Relaxed surfaces of USi2 (P6/mmm)

Miller indices refer to the conventional cell with roughly a = 4.0 Å, c = 3.9 Å. A slab's termination, or an adsorbate's site, needn't be the most stable one. Unless it was free, the lattice is the bulk crystal's, which may come from another functional.

A (10-11) slab (32 Si and 16 U atoms), relaxed in r2SCAN:
48
Lattice="5.6696 0 0 0.064 14.9806 0 0 0 24.1742" pbc="T T F"
Si 2.909 5.321 7.632
Si 0.106 12.812 7.632
Si 1.449 1.605 7.652
Si 4.316 9.095 7.652
U 4.156 2.713 8.269
Si 1.25 3.837 8.332
U 5.574 6.477 8.274
U 1.353 10.204 8.269
Si 4.117 11.328 8.332
U 2.772 13.967 8.274
Si 5.498 0.06 8.359
Si 2.695 7.551 8.359
Si 4.276 0.503 10.326
Si 0.03 4.255 10.348
Si 1.473 7.994 10.326
Si 2.897 11.745 10.348
U 1.365 1.603 10.776
U 2.797 5.339 10.781
U 4.232 9.093 10.776
U 5.664 12.829 10.781
Si 4.182 2.679 11.184
Si 5.616 6.431 11.193
Si 1.379 10.169 11.184
Si 2.813 13.922 11.193
Si 2.793 3.193 12.99
Si 4.226 6.931 12.981
Si 5.66 10.683 12.99
Si 1.423 14.421 12.981
U 4.177 0.533 13.393
U 5.61 4.269 13.398
U 1.375 8.023 13.393
U 2.807 11.759 13.398
Si 1.275 1.617 13.826
Si 2.699 5.368 13.849
Si 4.142 9.107 13.826
Si 5.566 12.859 13.849
Si 0.056 2.034 15.842
Si 1.477 5.811 15.815
Si 2.922 9.525 15.842
Si 4.344 13.302 15.815
U 2.819 3.158 15.905
U 4.267 6.885 15.9
U 5.686 10.649 15.905
U 1.465 14.375 15.9
Si 4.066 0.55 16.542
Si 5.526 4.267 16.522
Si 1.263 8.041 16.542
Si 2.723 11.757 16.522

A (11-20) slab (24 Si and 12 U atoms), relaxed in r2SCAN:
36
Lattice="6.9332 0 0 0 7.9726 0 0 0 25.5018" pbc="T T F"
Si 2.264 1.993 7.622
Si 4.669 1.993 7.622
Si 2.264 5.979 7.622
Si 4.669 5.979 7.622
U 0 0 7.801
U 0 3.986 7.801
Si 1.181 1.993 9.706
Si 5.752 1.993 9.706
Si 1.181 5.979 9.706
Si 5.752 5.979 9.706
U 3.467 0 9.76
U 3.467 3.986 9.76
Si 2.296 1.993 11.73
Si 4.637 1.993 11.73
Si 2.296 5.979 11.73
Si 4.637 5.979 11.73
U 0 0 11.767
U 0 3.986 11.767
U 3.467 0 13.735
U 3.467 3.986 13.735
Si 1.17 1.993 13.772
Si 5.763 1.993 13.772
Si 1.17 5.979 13.772
Si 5.763 5.979 13.772
U 0 0 15.742
U 0 3.986 15.742
Si 2.285 1.993 15.796
Si 4.648 1.993 15.796
Si 2.285 5.979 15.796
Si 4.648 5.979 15.796
U 3.467 0 17.7
U 3.467 3.986 17.7
Si 1.202 1.993 17.88
Si 5.731 1.993 17.88
Si 1.202 5.979 17.88
Si 5.731 5.979 17.88

A (11-22) slab (32 Si and 16 U atoms, net moment 4.8 μB), relaxed in r2SCAN:
48
Lattice="5.6696 0 0 0 13.8664 0 0 0 26.7594" pbc="T T F"
Si 5.667 1.165 7.69
Si 5.667 12.701 7.69
U 2.707 0 7.921
Si 4.123 2.337 8.982
Si 4.123 11.53 8.982
Si 4.339 4.666 9.054
Si 4.339 9.2 9.054
U 1.31 3.36 9.246
U 1.31 10.507 9.246
Si 2.698 5.762 10.284
Si 2.698 8.104 10.284
U 5.567 6.933 10.54
U 5.63 0 10.584
Si 2.827 1.172 10.591
Si 2.827 12.694 10.591
Si 1.409 4.679 11.93
Si 1.409 9.188 11.93
Si 1.345 2.329 11.979
U 4.204 3.476 11.974
U 4.204 10.391 11.974
Si 1.345 11.538 11.979
Si 5.566 5.769 13.349
U 2.728 6.933 13.35
Si 5.566 8.097 13.349
U 2.726 0 13.407
Si 5.578 1.166 13.42
Si 5.578 12.701 13.42
Si 4.101 2.268 14.832
U 1.33 3.461 14.781
Si 4.139 4.606 14.778
Si 4.139 9.261 14.778
U 1.33 10.405 14.781
Si 4.101 11.598 14.832
U 5.548 0 16.221
Si 2.635 5.754 16.165
U 5.505 6.933 16.153
Si 2.635 8.112 16.165
Si 2.727 1.18 16.419
Si 2.727 12.686 16.419
U 4.128 3.544 17.531
U 4.128 10.323 17.531
Si 1.14 2.24 17.759
Si 1.365 4.57 17.762
Si 1.365 9.297 17.762
Si 1.14 11.626 17.759
U 2.761 6.933 18.864
Si 5.489 5.765 19.049
Si 5.489 8.102 19.049

A (21-30) slab (32 Si and 16 U atoms), relaxed in r2SCAN:
48
Lattice="7.9726 0 0 0 10.6341 0 0 0 25.485" pbc="T T F"
Si 1.993 2.905 7.802
Si 5.979 2.905 7.802
U 0 0.738 8.287
U 3.986 0.738 8.287
Si 1.993 9.114 8.415
Si 5.979 9.114 8.415
Si 1.993 6.783 8.897
Si 5.979 6.783 8.897
U 0 4.544 9.475
U 3.986 4.544 9.475
Si 1.993 2.191 9.981
Si 5.979 2.191 9.981
Si 1.993 10.501 10.319
Si 5.979 10.501 10.319
U 0 8.291 10.76
U 3.986 8.291 10.76
Si 1.993 6.11 11.127
Si 5.979 6.11 11.127
Si 1.993 3.819 11.662
Si 5.979 3.819 11.662
U 0 1.415 12.122
U 3.986 1.415 12.122
Si 1.993 9.8 12.521
Si 5.979 9.8 12.521
Si 1.993 7.55 12.964
Si 5.979 7.55 12.964
U 0 5.3 13.363
U 3.986 5.3 13.363
Si 1.993 2.897 13.823
Si 5.979 2.897 13.823
Si 1.993 0.605 14.358
Si 5.979 0.605 14.358
U 0 9.058 14.725
U 3.986 9.058 14.725
Si 1.993 6.849 15.166
Si 5.979 6.849 15.166
Si 1.993 4.524 15.504
Si 5.979 4.524 15.504
U 0 2.171 16.01
U 3.986 2.171 16.01
Si 1.993 10.566 16.588
Si 5.979 10.566 16.588
Si 1.993 8.235 17.07
Si 5.979 8.235 17.07
U 0 5.977 17.198
U 3.986 5.977 17.198
Si 1.993 3.81 17.683
Si 5.979 3.81 17.683
